Relaxed structures from a DFT study of the aqueous cleavage of the Sn-O bond of Sn(OH)3-OIn(OH)2(H2O) (a cluster model of an oxide of In, Ga, Zn or Sn, such as IGZO or ITO) by F⁻; 3 further explicit waters

They can include metastable forms and fragments. Learned potentials proposed many of the starting structures.

The reactants' complex (1 F, 13 H, 1 In, 10 O and 1 Sn atoms, charge -1, singlet), relaxed in B3LYP-D4 in a continuum of water:
26
pbc="F F F"
O 0.502 -0.435 -3.743
In 0.337 0.291 -1.836
O 0.534 2.181 -1.005
O -1.888 0.726 -1.985
O 0.04 -0.996 -0.162
Sn 0.624 -0.374 1.804
O -0.194 1.449 1.541
O 2.484 -0.653 1.033
O 1.495 -0.041 3.62
F -2.332 -1.819 0.473
O -0.677 -1.697 2.56
O 2.57 -0.1 -1.518
O -2.734 0.746 0.504
H -0.356 -0.367 -4.188
H 1.467 2.445 -1.006
H -2.382 0.023 -2.437
H -2.277 0.781 -1.05
H 0.084 1.813 0.658
H 3.175 -0.38 1.657
H 0.825 -0.005 4.32
H -1.915 1.065 0.95
H -0.897 -1.339 -0.083
H 2.664 -0.327 -0.539
H 2.888 -0.874 -2.009
H -2.667 -0.25 0.567
H -1.372 -1.862 1.873

The products' complex (1 F, 13 H, 1 In, 10 O and 1 Sn atoms, charge -1, singlet), relaxed in B3LYP-D4 in a continuum of water:
26
pbc="F F F"
O -0.012 3.339 -2.264
In -0.009 1.68 -1.034
O 1.751 1.3 0.02
O 0.677 0.091 -2.534
O -1.792 0.613 -0.922
Sn 0.166 -2.232 0.681
O 0.913 -4.102 0.693
O 0.923 -0.648 1.649
O 1.35 -1.861 -0.99
F -0.742 -2.72 2.456
O -1.598 -1.962 -0.207
O -0.736 2.869 0.792
O -0.903 1.017 2.679
H 1.318 0.021 1.016
H 2.422 0.965 -0.594
H -0.044 -0.196 -3.117
H 0.931 -0.726 -1.976
H 0.548 -4.589 1.449
H 0.337 3.092 -3.134
H 1.532 -2.683 -1.473
H -1.676 -1.006 -0.494
H -0.823 2.221 1.557
H -0.1 3.543 1.083
H -1.771 0.587 2.641
H -0.258 0.336 2.33
H -2.402 1.05 -0.308

An intermediate (1 F, 13 H, 1 In, 10 O and 1 Sn atoms, charge -1, singlet), relaxed in B3LYP-D4 in a continuum of water:
26
pbc="F F F"
O 0.698 -0.086 -3.886
In 0.269 0.423 -1.931
O 0.945 2.106 -0.857
O -1.782 0.951 -1.974
O -0.246 -1.036 -0.392
Sn 0.171 -0.784 1.68
O -0.03 1.385 1.386
O -1.845 -0.687 2.061
O 2.127 -0.46 1.133
F 0.605 -0.376 3.621
O 0.36 -2.801 1.911
O 2.397 -0.405 -1.463
O -2.594 1.475 0.54
H -0.095 0.055 -4.425
H 1.912 2.159 -0.879
H -2.338 1.286 -0.409
H -1.94 1.668 -2.606
H 0.466 1.722 0.541
H -2.216 -1.582 2.111
H 2.709 -1.091 1.583
H -0.983 1.586 1.166
H -1.184 -1.268 -0.489
H 2.39 -0.488 -0.455
H 2.512 -1.307 -1.804
H -2.584 0.599 0.991
H 0.275 -3.044 2.847
